Relaxed structures: P-3m1 SnSe2(0001) on Pmn21 Cu2HgSiSe4(010)

4 cells of SnSe2(0001) on 1 of Cu2HgSiSe4(010), with [1-100] along [001]; the film is strained by +4.3% and −1.0% in the plane and −1.4% along its normal. The learned potential PET-MAD placed the film on the substrate, for up to three pairs of terminations. DFT then relaxed up to 6 Å on each side of the interface, with the rest of the substrate held and the rest of the film rigid, and the same atoms of each slab alone.

The interface (16 Cu, 8 Hg, 64 Se, 8 Si and 16 Sn atoms), relaxed in r2SCAN+rVV10:
112
Lattice="6.5741 0 0 0 8.0027 0 0 0 64" pbc="T T F"
Se 0.906 2.204 7.569
Se 0.906 5.802 7.571
Se 4.384 3.998 8.299
Cu 3.06 2.074 8.442
Cu 3.062 5.92 8.439
Si 0.088 4.004 8.707
Hg 0.127 0.005 8.863
Se 3.989 7.999 9.003
Hg 3.29 3.996 10.833
Se 0.615 4.004 10.958
Si 3.332 -0.001 11.19
Se 1.048 0 11.388
Cu 0.007 2.009 12.135
Cu 0.007 5.994 12.135
Se 4.195 1.814 12.266
Se 4.195 6.189 12.266
Se 0.908 2.187 14.38
Se 0.908 5.815 14.38
Cu 3.294 1.993 14.511
Cu 3.294 6.01 14.511
Se 4.335 4.001 15.281
Si 0.053 4.001 15.497
Se 3.908 0 15.692
Hg 6.564 0 15.681
Se 0.621 4.001 17.726
Hg 3.277 4.001 17.736
Si 3.34 0 17.92
Se 1.048 0 18.136
Cu 0.007 2.009 18.907
Cu 0.007 5.994 18.907
Se 4.195 1.814 19.038
Se 4.195 6.189 19.038
Se 0.908 2.187 21.152
Se 0.908 5.815 21.152
Cu 3.294 1.993 21.283
Cu 3.294 6.01 21.283
Se 4.335 4.001 22.053
Si 0.053 4.001 22.269
Se 3.908 0 22.464
Hg 6.564 0 22.453
Se 0.621 4.001 24.498
Hg 3.277 4.001 24.508
Si 3.34 0 24.692
Se 1.048 0 24.908
Cu 0.007 2.009 25.679
Cu 0.007 5.994 25.679
Se 4.195 1.814 25.81
Se 4.195 6.189 25.81
Se 0.908 2.187 27.924
Se 0.908 5.815 27.924
Cu 3.277 1.99 28.039
Cu 3.277 6.012 28.039
Se 4.364 4.001 28.711
Se 3.927 0 29.141
Si 0.062 4.002 29.07
Hg 0.01 0 29.266
Hg 3.306 4.007 31.138
Se 0.641 4.005 31.327
Si 3.387 0.004 31.367
Se 1.073 0.004 31.695
Se 4.165 1.848 32.432
Se 4.165 6.163 32.435
Cu 6.555 1.979 32.512
Cu 6.554 6.033 32.511
Se 0.2 2.03 34.951
Se 3.42 4.006 35.038
Se 0.199 5.982 34.951
Se 3.388 0.005 35.076
Sn 5.643 0.006 36.541
Sn 5.641 4.006 36.546
Sn 2.39 2.011 36.617
Sn 2.389 6.002 36.616
Se 1.235 0.005 38.127
Se 4.622 2.008 38.127
Se 1.261 4.006 38.128
Se 4.621 6.005 38.125
Se 3.5 0.004 41.121
Se 0.213 2.005 41.121
Se 3.5 4.006 41.121
Se 0.213 6.006 41.121
Sn 5.691 0.007 42.676
Sn 2.404 2.007 42.676
Sn 5.691 4.008 42.676
Sn 2.404 6.009 42.676
Se 1.308 0.004 44.232
Se 4.595 2.005 44.232
Se 1.308 4.006 44.232
Se 4.595 6.006 44.232
Se 3.5 0.004 47.256
Se 0.213 2.005 47.256
Se 3.5 4.006 47.256
Se 0.213 6.006 47.256
Sn 5.691 0.007 48.811
Sn 2.404 2.007 48.811
Sn 5.691 4.008 48.811
Sn 2.404 6.009 48.811
Se 1.308 0.004 50.367
Se 4.595 2.005 50.367
Se 1.308 4.006 50.367
Se 4.595 6.006 50.367
Se 3.506 0.012 53.353
Se 0.219 2.013 53.353
Se 3.506 4.013 53.353
Se 0.219 6.014 53.353
Sn 5.69 0.015 54.907
Sn 2.403 2.015 54.907
Sn 5.69 4.016 54.907
Sn 2.403 6.017 54.907
Se 1.303 0.014 56.455
Se 4.59 2.015 56.455
Se 1.303 4.016 56.455
Se 4.59 6.016 56.455

The strained slab of P-3m1 SnSe2(0001) alone (32 Se and 16 Sn atoms), relaxed in r2SCAN+rVV10:
48
Lattice="6.5741 0 0 0 8.0027 0 0 0 34.56" pbc="T T F"
Se 3.498 0.012 6.57
Se 0.211 2.012 6.57
Se 3.498 4.013 6.57
Se 0.21 6.014 6.57
Sn 5.685 0.012 8.117
Sn 2.398 2.013 8.117
Sn 5.685 4.013 8.117
Sn 2.398 6.014 8.117
Se 1.295 0.01 9.671
Se 4.582 2.01 9.671
Se 1.295 4.011 9.671
Se 4.582 6.012 9.671
Se 3.493 0.002 12.656
Se 0.206 2.003 12.656
Se 3.493 4.003 12.656
Se 0.206 6.004 12.656
Sn 5.684 0.004 14.212
Sn 2.396 2.005 14.212
Sn 5.684 4.006 14.212
Sn 2.396 6.006 14.212
Se 1.3 0.002 15.768
Se 4.587 2.003 15.768
Se 1.3 4.003 15.768
Se 4.587 6.004 15.768
Se 3.493 0.002 18.791
Se 0.206 2.003 18.791
Se 3.493 4.003 18.791
Se 0.206 6.004 18.791
Sn 5.684 0.004 20.346
Sn 2.396 2.005 20.346
Sn 5.684 4.006 20.346
Sn 2.396 6.006 20.346
Se 1.3 0.002 21.902
Se 4.587 2.003 21.902
Se 1.3 4.003 21.902
Se 4.587 6.004 21.902
Se 3.499 0.01 24.888
Se 0.212 2.01 24.888
Se 3.499 4.011 24.888
Se 0.212 6.012 24.888
Sn 5.683 0.012 26.443
Sn 2.396 2.013 26.443
Sn 5.683 4.014 26.443
Sn 2.396 6.014 26.443
Se 1.296 0.012 27.99
Se 4.583 2.013 27.99
Se 1.296 4.013 27.99
Se 4.583 6.014 27.99
